Relaxed point defects in Li2Si2GaInTe2Se6 (P1)

Each is one defect in a periodic cell, named by the atoms that it adds and removes. Nearby atoms may have rearranged, and its site needn't be the most stable one. Unless it was free, the lattice is the bulk crystal's, which may come from another functional.

Se in place of one Li atom (Ga4In4Li7Se25Si8Te8, charge +1), relaxed in r2SCAN+rVV10:
56
Lattice="11.8831 0.0019 0.0007 5.6276 -0.0232 10.6562 5.9256 -11.5451 0.0006" pbc="T T T"
Si 9.122 -8.476 0.003
Li 5.949 -0.032 0.034
Li 11.834 -5.704 0.072
Si 14.853 -8.418 0.185
Si 3.167 -2.803 0.192
Si 9.015 -2.786 0.177
Te 7.69 -10.062 1.462
Se 10.224 -7.157 1.492
Se 16.204 -7.107 1.486
Te 7.618 -4.369 1.54
Se 4.356 -1.39 1.512
Te 13.596 -10.045 1.601
Te 13.611 -4.268 1.615
Se 10.146 -1.412 1.559
Ga 5.903 -2.819 2.743
Ga 11.783 -2.736 2.719
Ga 11.809 -8.525 2.758
Ga 17.662 -8.536 2.78
Se 16.4 -10.231 3.928
Se 10.394 -10.131 3.929
Se 7.272 -7.022 3.945
Se 10.473 -4.414 3.925
Se 7.224 -1.156 3.943
Se 13.216 -1.165 3.941
Se 13.188 -6.938 3.974
Se 4.533 -4.429 3.954
Li 14.726 -8.651 5.133
Li 8.799 -2.866 5.113
Li 14.742 -2.874 5.165
Si 11.782 -11.412 5.256
Si 17.817 -11.423 5.289
Li 8.8 -8.637 5.29
Si 5.92 -5.672 5.267
Si 11.858 -5.596 5.286
Se 13.004 -9.952 6.516
Se 7.131 -4.223 6.541
Se 18.989 -9.998 6.633
Se 13.058 -4.164 6.595
Te 16.536 -7.237 6.749
Te 10.591 -1.452 6.739
Te 10.612 -7.169 6.792
Te 4.673 -1.447 6.811
In 14.615 -11.392 7.96
In 14.673 -5.62 8.019
In 20.53 -11.5 8.109
In 8.667 -5.654 8.068
Se 9.983 -9.507 9.333
Se 16.12 -9.793 9.397
Se 13.264 -7.403 9.351
Se 10.155 -4 9.446
Se 7.407 -1.689 9.395
Se 19.072 -7.313 9.463
Se 16.079 -3.967 9.468
Se 13.2 -1.64 9.488
Se 11.97 -11.075 10.163
Li 11.571 -5.86 10.593

Se in place of one Li atom (Ga4In4Li7Se25Si8Te8, charge +3), relaxed in r2SCAN+rVV10:
56
Lattice="11.8831 0.0019 0.0007 5.6276 -0.0232 10.6562 5.9256 -11.5451 0.0006" pbc="T T T"
Li 5.998 -5.787 0.073
Li 11.766 -5.801 0.086
Si 14.846 -8.411 0.225
Si 3.229 -2.793 0.193
Se 10.325 -1.37 1.409
Te 7.619 -10.11 1.508
Se 10.068 -7.291 1.539
Se 16.185 -7.096 1.52
Se 4.358 -1.329 1.506
Te 13.578 -10.061 1.597
Te 13.67 -4.322 1.557
Te 7.855 -4.098 1.631
Ga 11.766 -8.581 2.77
Ga 17.645 -8.509 2.82
Ga 11.989 -2.816 2.812
Ga 5.914 -2.686 2.774
Se 16.377 -10.242 3.924
Se 13.152 -6.953 3.927
Se 7.271 -6.939 3.888
Se 4.584 -4.374 3.903
Se 10.497 -4.388 3.906
Se 10.372 -10.165 3.974
Se 7.272 -1.104 4.007
Se 13.274 -1.14 3.98
Li 14.689 -8.654 5.133
Li 8.755 -8.591 5.22
Li 8.801 -2.877 5.15
Li 14.798 -2.897 5.205
Si 11.803 -11.375 5.307
Si 17.789 -11.419 5.291
Si 5.932 -5.624 5.257
Si 11.86 -5.626 5.281
Se 12.979 -9.911 6.613
Se 18.937 -9.938 6.595
Se 7.135 -4.195 6.566
Se 13.048 -4.181 6.579
Te 16.551 -7.235 6.704
Te 10.603 -1.483 6.75
Te 10.55 -7.181 6.756
Te 4.709 -1.436 6.84
In 14.637 -11.4 7.924
In 20.527 -11.442 7.951
In 14.64 -5.684 7.96
In 8.688 -5.622 8.086
Se 16.1 -9.769 9.354
Se 10.005 -9.614 9.437
Se 13.184 -7.375 9.37
Se 19.113 -7.355 9.429
Se 16.115 -4.009 9.367
Se 7.421 -1.706 9.41
Se 13.202 -1.582 9.352
Se 10.221 -3.984 9.459
Se 11.53 -11.5 10.531
Li 17.494 -11.566 10.643
Si 14.664 -8.557 10.59
Si 14.679 -2.756 10.572

Se in place of one Li atom (Ga4In4Li7Se25Si8Te8, charge -1), loosely relaxed in r2SCAN+rVV10:
56
Lattice="11.8831 0.0019 0.0007 5.6276 -0.0232 10.6562 5.9256 -11.5451 0.0006" pbc="T T T"
Li 17.795 -11.533 0.01
Si 3.093 -2.763 0.019
Li 11.869 -11.438 0.062
Si 9.033 -8.472 0.092
Si 8.991 -2.726 0.097
Si 14.884 -8.513 0.247
Se 10.208 -6.991 1.363
Se 4.421 -1.473 1.353
Se 10.211 -1.338 1.449
Te 7.676 -10.003 1.549
Se 16.201 -7.129 1.516
Te 7.68 -4.363 1.489
Te 13.561 -4.223 1.482
Te 13.384 -9.876 1.791
Ga 5.929 -2.875 2.69
Ga 11.771 -2.723 2.691
Ga 5.921 -8.493 2.789
Ga 11.683 -8.144 2.952
Se 10.396 -11.034 3.567
Se 16.408 -10.158 3.905
Se 4.461 -4.362 3.927
Se 13.163 -1.173 3.921
Se 13.302 -6.639 4.017
Se 10.466 -4.352 3.956
Se 7.373 -1.449 4.021
Se 7.241 -6.924 4.068
Se 10.224 -8.884 4.72
Li 14.636 -8.648 5.051
Li 14.798 -2.741 5.183
Si 5.907 -0.148 5.203
Si 17.791 -11.368 5.269
Si 5.816 -5.636 5.261
Si 11.935 -5.396 5.351
Li 8.815 -3.013 5.357
Se 12.932 -10.039 6.403
Se 19.045 -9.923 6.457
Te 16.424 -7.221 6.742
Se 6.975 -4.224 6.652
Se 13.127 -3.977 6.664
Te 10.589 -1.39 6.772
Te 10.696 -6.986 6.859
Te 4.665 -1.499 6.932
In 14.563 -11.361 7.955
In 20.504 -11.379 8.006
In 8.546 -5.722 8.052
In 14.593 -5.624 8.052
Se 16.036 -9.75 9.416
Se 13.194 -7.392 9.383
Se 10.078 -4.068 9.373
Se 16.045 -3.96 9.446
Se 7.295 -1.555 9.399
Se 19.089 -7.431 9.482
Se 13.183 -1.531 9.471
Se 21.894 -9.769 9.557
Li 11.509 -5.853 10.604
Li 17.486 -5.759 10.593

Se in place of one Li atom (Ga4In4Li7Se25Si8Te8, charge -3), loosely relaxed in r2SCAN+rVV10:
56
Lattice="11.8831 0.0019 0.0007 5.6276 -0.0232 10.6562 5.9256 -11.5451 0.0006" pbc="T T T"
Li 17.662 -11.532 0
Li 5.844 -5.766 0.034
Si 9.003 -2.738 0.043
Li 11.902 -5.898 0.089
Si 3.109 -2.741 0.123
Si 9.055 -8.602 0.221
Te 13.613 -10.069 1.388
Se 4.363 -1.309 1.423
Se 16.127 -7.165 1.451
Te 7.684 -4.318 1.532
Te 13.552 -4.247 1.543
Se 10.259 -1.458 1.512
Te 7.581 -10.057 1.64
Se 10.301 -7.259 1.583
Ga 5.879 -2.789 2.62
Ga 11.911 -8.659 2.751
Ga 17.608 -8.551 2.772
Ga 11.779 -2.826 2.792
Se 4.329 -4.319 3.739
Se 7.403 -1.34 3.845
Se 10.606 -10.368 3.853
Se 16.265 -10.278 3.884
Se 13.307 -6.998 3.896
Se 7.002 -6.861 3.943
Se 10.527 -4.554 4.049
Se 13.1 -1.19 4.036
Li 14.786 -2.757 5.146
Li 14.713 -8.72 5.157
Si 5.637 -5.494 5.192
Li 8.605 -3.173 5.198
Si 6.046 -0.086 5.174
Si 12.073 -5.675 5.344
Si 17.583 -11.492 5.355
Se 9.13 -7.764 5.977
Se 13.136 -10.165 6.515
Se 13.227 -4.139 6.582
Se 6.572 -3.945 6.56
Te 16.425 -7.202 6.695
Te 10.416 -1.692 6.704
In 9.235 -10.314 6.849
Te 4.595 -1.371 6.764
Se 18.461 -10.157 6.876
Te 11.287 -7.2 7.2
In 8.611 -5.537 7.585
In 14.65 -11.551 8.094
In 14.72 -5.608 8.151
Se 13.539 -1.524 9.274
Se 10.159 -9.7 9.409
Se 19.173 -7.261 9.366
Se 16.048 -9.802 9.476
Se 10.056 -4.014 9.501
Se 7.233 -1.583 9.518
Se 13.325 -7.306 9.628
Se 16.18 -4.062 9.586
Li 11.731 -0.19 10.432
Si 20.577 -8.494 10.615

Se in place of one Li atom (Ga4In4Li7Se25Si8Te8, charge -2, atomic moments summing to 0.6 μB), loosely relaxed in r2SCAN+rVV10:
56
Lattice="11.8831 0.0019 0.0007 5.6276 -0.0232 10.6562 5.9256 -11.5451 0.0006" pbc="T T T"
Si 14.953 -8.509 0.049
Li 5.854 -5.793 0.039
Si 9.032 -2.736 0.038
Si 3.067 -2.779 0.064
Si 9.044 -8.61 0.201
Li 11.856 -5.872 0.154
Se 4.393 -1.382 1.325
Te 13.569 -10.092 1.44
Se 16.11 -7.153 1.496
Te 7.686 -4.316 1.515
Se 10.273 -1.445 1.507
Te 7.574 -10.113 1.576
Se 10.26 -7.264 1.595
Te 13.606 -4.28 1.57
Ga 5.898 -2.792 2.627
Ga 17.592 -8.641 2.728
Ga 11.869 -8.637 2.785
Ga 11.814 -2.806 2.767
Se 4.411 -4.31 3.845
Se 10.544 -10.31 3.938
Se 16.247 -10.313 3.887
Se 13.286 -6.993 3.942
Se 7.014 -6.937 3.869
Se 7.349 -1.278 3.863
Se 10.547 -4.535 3.999
Se 13.133 -1.177 4.02
Li 8.689 -3.077 5.08
Li 14.734 -8.716 5.169
Si 5.731 -5.578 5.205
Li 14.831 -2.705 5.184
Si 6.008 -0.04 5.234
Si 17.602 -11.503 5.337
Si 12.081 -5.6 5.338
Se 9.008 -7.49 5.855
Se 13.111 -10.1 6.541
Se 6.894 -4.133 6.542
Se 13.25 -4.091 6.583
Te 16.459 -7.202 6.73
Te 10.422 -1.673 6.702
In 9.214 -10.216 6.843
Te 4.598 -1.333 6.833
Se 18.454 -10.139 6.859
Te 11.209 -7.057 7.204
In 8.465 -5.775 7.863
In 14.638 -11.53 8.061
In 14.727 -5.586 8.137
Se 13.574 -1.516 9.265
Se 10.159 -9.629 9.408
Se 9.981 -4.132 9.389
Se 7.227 -1.62 9.442
Se 16.045 -9.808 9.46
Se 19.051 -7.397 9.451
Se 13.331 -7.299 9.591
Se 16.206 -4.064 9.578
Li 11.744 -0.197 10.386
Li 17.35 -0.046 10.579

Se in place of one Li atom (Ga4In4Li7Se25Si8Te8, charge -4, atomic moments summing to 0.6 μB), loosely relaxed in r2SCAN+rVV10:
56
Lattice="11.8831 0.0019 0.0007 5.6276 -0.0232 10.6562 5.9256 -11.5451 0.0006" pbc="T T T"
Li 17.726 -11.521 0.118
Si 3.07 -2.764 0.118
Si 9.103 -8.702 0.361
Te 13.635 -10.094 1.408
Se 10.206 -1.473 1.438
Se 16.149 -7.167 1.477
Te 7.635 -4.325 1.462
Te 13.467 -4.281 1.485
Se 4.309 -1.352 1.477
Se 10.375 -7.293 1.619
Te 7.633 -10.127 1.814
Ga 5.891 -2.813 2.63
Ga 11.68 -2.856 2.738
Ga 11.974 -8.655 2.794
Ga 17.647 -8.535 2.828
Se 4.348 -4.35 3.714
Se 10.665 -10.418 3.829
Se 16.221 -10.224 3.921
Se 13.319 -6.959 3.91
Se 7.425 -1.374 3.878
Se 12.986 -1.172 3.946
Se 7.022 -6.855 4.03
Se 10.436 -4.573 3.981
Li 14.877 -2.601 4.876
Li 14.692 -8.657 5.237
Si 5.614 -5.506 5.236
Si 6.07 -0.098 5.191
Si 17.56 -11.461 5.34
Si 12.085 -5.532 5.281
Li 8.617 -3.183 5.257
Se 9.394 -7.922 6.008
Se 13.292 -3.892 6.254
Se 13.08 -10.135 6.553
Se 6.569 -3.955 6.575
Te 10.41 -1.628 6.742
Te 4.575 -1.391 6.739
Se 18.533 -10.06 6.752
Te 16.352 -7.138 6.782
In 9.292 -10.346 7.003
Te 11.603 -6.958 7.304
In 8.692 -5.628 7.449
In 14.325 -5.636 8.016
In 14.626 -11.512 8.121
Se 19.263 -7.308 9.347
Se 13.467 -1.462 9.254
Se 15.981 -4.138 9.446
Se 10.25 -9.726 9.482
Se 10.017 -4.021 9.488
Se 7.206 -1.559 9.53
Se 16.078 -9.87 9.552
Se 13.364 -7.426 9.862
Li 11.688 -0.226 10.535
Si 20.621 -8.522 10.648
Li 17.451 -5.96 10.572
Li 11.443 -5.832 10.628
Si 14.572 -2.77 10.617

Se in place of one Ga atom (Ga3In4Li8Se25Si8Te8, charge +3), relaxed in r2SCAN+rVV10:
56
Lattice="11.8831 0.0019 0.0007 5.6276 -0.0232 10.6562 5.9256 -11.5451 0.0006" pbc="T T T"
Li 17.771 -11.49 0.071
Si 14.987 -8.376 0.057
Si 9.072 -2.723 0.116
Li 12.008 -11.487 0.23
Si 9.102 -8.466 0.163
Se 4.308 -6.771 1.271
Te 13.708 -4.358 1.364
Se 4.212 -1.286 1.402
Se 10.312 -7.105 1.516
Se 10.378 -1.434 1.502
Te 7.605 -4.188 1.562
Te 7.613 -9.952 1.707
Te 13.857 -9.915 1.699
Se 5.732 -8.326 2.659
Ga 11.983 -2.847 2.702
Ga 5.725 -2.702 2.682
Ga 11.905 -8.478 2.775
Se 7.211 -6.844 3.844
Se 10.479 -10.091 3.92
Se 4.395 -4.366 3.907
Se 10.6 -4.431 3.883
Se 7.125 -1.113 3.864
Se 13.298 -6.898 3.985
Se 13.452 -1.329 4.002
Se 16.064 -11.268 4.617
Li 8.591 -3.079 4.606
Li 14.748 -8.81 5.055
Li 8.708 -8.727 5.164
Si 5.763 -5.587 5.239
Si 11.799 -11.368 5.291
Si 11.91 -5.643 5.3
Li 14.777 -2.981 5.419
Si 12.172 -0.165 5.437
Se 7.13 -4.203 6.389
Se 13.024 -9.922 6.58
Se 18.952 -10.074 6.7
Te 16.52 -7.281 6.689
Te 10.556 -7.233 6.696
Se 12.99 -4.228 6.73
Te 10.277 -1.52 6.651
Te 4.69 -1.415 6.812
In 8.714 -5.599 7.932
In 14.642 -5.724 8.072
In 20.708 -11.372 8.184
In 14.482 -11.335 8.19
Se 10.134 -3.714 9.153
Se 19.168 -7.307 9.344
Se 16.064 -3.993 9.421
Se 7.144 -1.564 9.427
Se 10.237 -9.608 9.493
Se 13.237 -7.451 9.465
Se 13.278 -1.482 9.512
Se 16.092 -9.809 9.56
Li 11.685 -5.56 10.365
Li 17.458 -5.81 10.585
Si 8.699 -2.69 10.641

Se in place of one Ga atom (Ga3In4Li8Se25Si8Te8, charge +1), relaxed in r2SCAN+rVV10:
56
Lattice="11.8831 0.0019 0.0007 5.6276 -0.0232 10.6562 5.9256 -11.5451 0.0006" pbc="T T T"
Li 11.842 -5.77 0.015
Li 5.966 -0.02 0.012
Si 9.061 -8.494 0.101
Si 14.895 -8.504 0.061
Si 3.094 -2.728 0.096
Si 9.054 -2.745 0.084
Se 16.085 -7.043 1.391
Se 10.238 -7.135 1.499
Te 13.637 -4.302 1.522
Te 7.653 -4.238 1.537
Se 10.297 -1.399 1.458
Se 4.303 -1.33 1.453
Te 7.674 -10.093 1.55
Te 13.605 -10.039 1.568
Ga 11.815 -8.529 2.742
Ga 11.849 -2.804 2.712
Ga 5.872 -2.717 2.709
Se 5.877 -8.484 2.802
Se 16.332 -10.41 3.918
Se 10.461 -10.155 3.948
Se 4.553 -4.383 3.919
Se 10.481 -4.41 3.93
Se 13.191 -6.937 3.966
Se 7.458 -6.746 3.996
Se 13.237 -1.232 3.967
Se 7.253 -1.143 3.952
Li 14.74 -8.678 5.117
Li 8.792 -2.871 5.129
Li 8.803 -8.659 5.215
Li 14.753 -2.912 5.207
Si 17.805 -11.498 5.295
Si 11.842 -11.386 5.289
Si 5.948 -5.556 5.288
Si 11.849 -5.631 5.295
Se 18.941 -9.981 6.562
Se 13.052 -9.943 6.581
Se 13.043 -4.205 6.615
Se 7.117 -4.126 6.614
Te 16.562 -7.211 6.695
Te 10.586 -7.209 6.788
Te 10.582 -1.491 6.778
Te 4.651 -1.419 6.771
In 14.615 -11.431 8.031
In 20.549 -11.41 8.04
In 14.643 -5.688 8.029
In 8.677 -5.639 8.048
Se 10.105 -9.716 9.433
Se 13.222 -7.407 9.425
Se 19.099 -7.353 9.392
Se 10.134 -3.962 9.426
Se 16.079 -4.006 9.42
Se 7.277 -1.574 9.44
Se 13.239 -1.595 9.42
Se 16.073 -9.779 9.465
Li 11.586 -5.769 10.611
Li 17.44 -0.029 10.618

Se in place of one Ga atom (Ga3In4Li8Se25Si8Te8, charge +2, atomic moments summing to 0.6 μB), loosely relaxed in r2SCAN+rVV10:
56
Lattice="11.8831 0.0019 0.0007 5.6276 -0.0232 10.6562 5.9256 -11.5451 0.0006" pbc="T T T"
Si 3.055 -2.653 0.015
Li 17.767 -11.433 0.106
Si 9.132 -8.519 0.144
Si 14.943 -8.324 0.056
Si 9.042 -2.737 0.09
Li 12.012 -11.477 0.211
Se 4.173 -6.703 1.2
Te 13.657 -4.302 1.416
Se 4.259 -1.303 1.415
Se 10.306 -7.114 1.494
Te 7.605 -4.232 1.518
Se 10.307 -1.399 1.469
Te 7.729 -10.024 1.696
Te 13.826 -9.9 1.692
Se 5.981 -8.252 2.559
Ga 11.903 -2.808 2.676
Ga 5.763 -2.743 2.673
Ga 11.884 -8.474 2.772
Se 10.49 -10.101 3.945
Se 4.456 -4.415 3.898
Se 10.554 -4.414 3.897
Se 7.146 -1.153 3.885
Se 13.253 -6.882 3.99
Se 7.38 -6.814 3.973
Se 13.422 -1.35 4
Se 16.069 -11.268 4.604
Li 8.567 -3.106 4.762
Li 14.769 -8.814 4.953
Li 8.744 -8.716 5.22
Si 11.82 -11.379 5.293
Si 5.829 -5.624 5.251
Si 11.884 -5.617 5.313
Li 14.807 -3.011 5.372
Si 12.174 -0.151 5.425
Se 7.063 -4.196 6.506
Se 13.058 -9.923 6.553
Te 16.485 -7.304 6.63
Te 10.277 -1.515 6.645
Se 18.942 -10.069 6.702
Se 13.005 -4.205 6.716
Te 10.573 -7.208 6.755
Te 4.679 -1.41 6.807
In 14.639 -5.747 8.048
In 8.667 -5.621 7.988
In 20.698 -11.365 8.187
In 14.506 -11.316 8.192
Se 10.094 -3.711 9.17
Se 19.079 -7.362 9.291
Se 16.05 -3.997 9.4
Se 16.159 -9.798 9.502
Se 10.193 -9.601 9.505
Se 13.265 -7.473 9.458
Se 7.15 -1.509 9.461
Se 13.254 -1.495 9.476
Li 11.606 -5.643 10.374
Li 17.474 -5.798 10.595

Se in place of one Si atom (Ga4In4Li8Se25Si7Te8, charge +2), loosely relaxed in r2SCAN+rVV10:
56
Lattice="11.8831 0.0019 0.0007 5.6276 -0.0232 10.6562 5.9256 -11.5451 0.0006" pbc="T T T"
Li 17.787 -11.516 0.04
Li 11.871 -5.813 0.014
Li 5.936 -0.03 0.021
Si 15.036 -8.543 0.102
Si 8.999 -2.767 0.082
Se 8.945 -8.491 0.173
Si 3.113 -2.696 0.161
Se 16.334 -7.225 1.444
Se 10.191 -1.346 1.426
Te 13.626 -10.07 1.519
Te 7.697 -4.345 1.532
Se 4.363 -1.37 1.55
Se 10.289 -7.167 1.626
Te 13.638 -4.247 1.593
Te 7.684 -10.368 1.936
Ga 11.761 -2.745 2.574
Ga 5.954 -2.814 2.73
Ga 11.932 -8.572 2.81
Ga 17.717 -8.65 2.858
Se 10.5 -4.487 3.805
Se 13.025 -0.943 3.821
Se 4.608 -4.473 3.894
Se 10.553 -10.139 4.042
Se 7.279 -7.04 4.029
Se 13.349 -6.945 3.965
Se 7.302 -1.184 3.952
Se 16.212 -10.121 4.07
Li 14.907 -2.662 4.728
Si 12.068 -5.461 5.136
Li 8.846 -2.909 5.078
Li 8.614 -8.908 5.153
Si 11.885 -11.474 5.328
Si 5.953 -5.656 5.305
Si 17.615 -11.331 5.371
Li 14.692 -8.588 5.415
Se 13.204 -3.878 6.25
Se 7.208 -4.2 6.54
Se 13.012 -10.034 6.68
Se 18.861 -9.986 6.729
Te 4.608 -1.517 6.711
Te 10.572 -1.51 6.8
Te 16.53 -7.125 6.866
Te 10.848 -6.995 6.855
In 14.547 -5.427 7.836
In 14.588 -11.508 8.089
In 20.559 -11.494 8.055
In 8.684 -5.559 8.168
Se 12.645 -7.084 8.694
Se 10.152 -9.778 9.382
Se 16.066 -9.743 9.431
Se 19.221 -7.371 9.445
Se 13.184 -1.647 9.411
Se 16.036 -4.039 9.453
Se 10.171 -3.901 9.486
Se 7.251 -1.613 9.502
Li 11.53 -5.748 10.607

Se in place of one Si atom (Ga4In4Li8Se25Si7Te8, charge +3, atomic moments summing to 0.6 μB), loosely relaxed in r2SCAN+rVV10:
56
Lattice="11.8831 0.0019 0.0007 5.6276 -0.0232 10.6562 5.9256 -11.5451 0.0006" pbc="T T T"
Li 17.772 -11.541 0.009
Li 11.879 -5.806 0.013
Si 15.052 -8.543 0.077
Si 9.005 -2.764 0.062
Se 8.987 -8.555 0.247
Si 3.12 -2.693 0.161
Se 16.334 -7.23 1.441
Se 10.189 -1.349 1.422
Te 13.576 -10.054 1.481
Te 7.698 -4.337 1.52
Se 10.289 -7.157 1.647
Te 13.646 -4.244 1.592
Se 4.363 -1.367 1.563
Te 7.65 -10.425 1.977
Ga 11.751 -2.762 2.561
Ga 5.969 -2.8 2.754
Ga 17.713 -8.638 2.882
Ga 11.937 -8.543 2.865
Se 10.493 -4.506 3.793
Se 13.011 -0.95 3.83
Se 4.627 -4.486 3.888
Se 16.176 -10.11 4.046
Se 7.299 -7.042 4.021
Se 13.382 -6.925 3.976
Se 7.32 -1.152 3.95
Se 10.55 -10.125 4.061
Li 14.918 -2.677 4.717
Si 12.069 -5.454 5.14
Li 8.835 -2.927 5.074
Li 8.593 -8.922 5.162
Si 11.892 -11.476 5.344
Si 5.977 -5.661 5.304
Si 17.579 -11.341 5.359
Li 14.673 -8.603 5.421
Se 13.193 -3.857 6.243
Se 7.206 -4.207 6.557
Se 13.009 -10.024 6.699
Se 18.816 -9.986 6.718
Te 4.604 -1.519 6.708
Te 16.509 -7.118 6.848
Te 10.55 -1.513 6.795
Te 10.866 -7 6.867
In 14.546 -5.392 7.835
In 20.542 -11.489 8.031
In 14.614 -11.477 8.108
In 8.7 -5.562 8.177
Se 12.658 -7.065 8.69
Se 10.153 -9.781 9.357
Se 16.123 -9.687 9.446
Se 19.21 -7.384 9.428
Se 16.057 -4.025 9.443
Se 13.181 -1.655 9.387
Se 10.185 -3.896 9.489
Se 7.271 -1.594 9.501
Li 11.528 -5.747 10.595
Li 11.543 -0.138 10.644

Se in place of one Si atom (Ga4In4Li8Se25Si7Te8, charge +1, atomic moments summing to 0.6 μB), relaxed in r2SCAN+rVV10:
56
Lattice="11.8831 0.0019 0.0007 5.6276 -0.0232 10.6562 5.9256 -11.5451 0.0006" pbc="T T T"
Si 14.982 -8.519 0.104
Se 9.003 -8.396 0.078
Li 11.864 -5.79 0.083
Si 9.017 -2.762 0.102
Si 3.114 -2.719 0.133
Se 16.252 -7.163 1.444
Se 10.234 -1.359 1.444
Te 13.569 -10.024 1.532
Se 4.345 -1.355 1.498
Te 7.684 -4.314 1.556
Te 13.653 -4.261 1.587
Te 7.687 -10.137 1.694
Se 10.285 -7.018 1.742
Ga 11.825 -2.734 2.636
Ga 5.907 -2.786 2.714
Ga 17.721 -8.559 2.791
Ga 11.889 -8.495 2.823
Se 13.136 -1 3.824
Se 10.542 -4.451 3.871
Se 4.571 -4.437 3.912
Se 7.266 -1.176 3.936
Se 10.506 -10.131 3.999
Se 16.3 -10.14 3.982
Se 7.259 -6.994 4.024
Se 13.335 -6.944 4.035
Li 14.808 -2.753 4.901
Li 8.798 -2.923 5.058
Li 8.709 -8.77 5.207
Si 12.012 -5.53 5.249
Si 11.846 -11.451 5.293
Si 17.698 -11.374 5.288
Si 5.929 -5.628 5.309
Li 14.732 -8.654 5.355
Se 13.162 -4 6.439
Se 13.018 -10.047 6.639
Se 7.181 -4.19 6.563
Se 18.899 -9.995 6.659
Te 4.608 -1.494 6.723
Te 10.582 -1.525 6.702
Te 16.538 -7.159 6.831
Te 10.763 -7.1 6.847
In 14.603 -11.551 8.025
In 20.539 -11.484 8.048
In 14.552 -5.571 7.97
In 8.699 -5.61 8.116
Se 12.801 -7.275 8.953
Se 16.117 -9.835 9.28
Se 10.107 -9.772 9.408
Se 19.175 -7.353 9.44
Se 13.197 -1.638 9.432
Se 16.045 -4.042 9.467
Se 10.165 -3.933 9.458
Se 7.259 -1.636 9.466
Li 11.549 -5.768 10.618
Li 11.555 -0.029 10.642
Li 23.423 -11.548 10.656

Se in place of one In atom (Ga4In3Li8Se25Si8Te8, charge +3), relaxed in r2SCAN+rVV10:
56
Lattice="11.8831 0.0019 0.0007 5.6276 -0.0232 10.6562 5.9256 -11.5451 0.0006" pbc="T T T"
Si 9.11 -8.543 0.092
Si 14.835 -8.535 0.051
Si 3.038 -2.713 0.098
Li 11.943 -5.887 0.169
Si 9.392 -2.962 0.247
Se 4.367 -7.193 1.223
Te 7.352 -4.231 1.317
Se 4.286 -1.311 1.435
Te 7.654 -10.057 1.481
Se 10.244 -7.174 1.537
Te 13.643 -10.119 1.579
Te 13.648 -4.273 1.584
Se 10.285 -1.434 1.619
Ga 5.949 -8.459 2.601
Ga 11.836 -8.56 2.744
Ga 11.95 -2.766 2.847
Ga 5.682 -2.68 2.846
Se 7.246 -6.629 3.691
Se 10.454 -10.194 3.934
Se 4.368 -4.366 3.947
Se 16.531 -10.054 3.959
Se 13.178 -6.936 3.976
Se 10.498 -4.32 4.014
Se 13.326 -1.102 3.983
Se 7.196 -1.225 4.078
Li 8.889 -8.356 4.872
Li 14.719 -8.632 5.134
Si 5.867 -5.533 5.205
Si 17.878 -11.353 5.27
Si 11.861 -11.31 5.312
Si 11.851 -5.626 5.325
Li 14.663 -2.857 5.285
Li 8.898 -2.808 5.353
Se 19.148 -9.783 6.47
Se 13.073 -9.923 6.617
Te 16.622 -7.247 6.636
Se 6.975 -4.066 6.564
Se 13.079 -4.246 6.681
Te 10.49 -7.159 6.782
Te 4.536 -1.267 6.902
Te 10.803 -1.34 6.888
Se 20.462 -11.253 7.967
In 14.765 -5.713 8.027
In 8.507 -5.608 8.013
In 14.677 -11.389 8.081
Se 10.023 -9.788 9.26
Se 16.179 -9.752 9.442
Se 13.34 -7.422 9.367
Se 19.041 -7.405 9.382
Se 10.006 -3.947 9.355
Se 7.268 -1.545 9.399
Se 16.321 -4.121 9.482
Se 13.038 -2.44 9.986
Li 11.414 -5.974 10.173
Li 11.605 -0.106 10.625
Li 17.455 -0.099 10.656

Se in place of one In atom (Ga4In3Li8Se25Si8Te8, charge +1), relaxed in r2SCAN+rVV10:
56
Lattice="11.8831 0.0019 0.0007 5.6276 -0.0232 10.6562 5.9256 -11.5451 0.0006" pbc="T T T"
Li 11.906 -5.809 0.03
Li 0.029 -0.034 0.007
Si 9.038 -8.515 0.099
Si 14.983 -8.5 0.105
Si 9.113 -2.771 0.105
Si 3.109 -2.723 0.099
Se 16.23 -7.127 1.443
Se 4.345 -1.323 1.43
Te 13.629 -10.059 1.549
Te 7.667 -10.046 1.549
Se 10.259 -7.144 1.467
Te 13.638 -4.262 1.55
Te 7.658 -4.243 1.526
Se 10.28 -1.355 1.463
Ga 5.893 -8.522 2.714
Ga 11.82 -8.536 2.707
Ga 11.834 -2.769 2.708
Ga 5.856 -2.734 2.707
Se 10.445 -10.164 3.927
Se 16.407 -10.14 3.947
Se 7.251 -6.901 3.94
Se 4.52 -4.37 3.933
Se 10.478 -4.39 3.925
Se 13.207 -1.161 3.938
Se 13.189 -6.948 3.953
Se 7.212 -1.187 4.04
Li 8.791 -8.607 5.148
Si 17.76 -11.433 5.248
Li 14.694 -8.645 5.182
Li 8.802 -2.896 5.188
Li 14.672 -2.891 5.153
Si 11.825 -11.34 5.295
Si 5.897 -5.61 5.274
Si 11.849 -5.631 5.273
Se 18.955 -9.978 6.573
Se 13.008 -9.943 6.634
Se 7.063 -4.156 6.598
Se 13.052 -4.213 6.599
Te 16.544 -7.233 6.734
Te 10.553 -7.187 6.755
Te 4.571 -1.391 6.8
Te 10.595 -1.444 6.765
In 14.648 -5.683 8.047
In 14.625 -11.422 8.057
Se 20.556 -11.356 8.094
In 8.661 -5.622 8.054
Se 10.23 -9.696 9.443
Se 16.084 -9.745 9.426
Se 13.223 -7.381 9.423
Se 19.167 -7.392 9.413
Se 10.14 -3.967 9.429
Se 16.13 -4.034 9.448
Se 13.278 -1.718 9.363
Se 7.288 -1.603 9.415
Li 11.568 -5.792 10.618
Li 11.61 -0.031 10.593
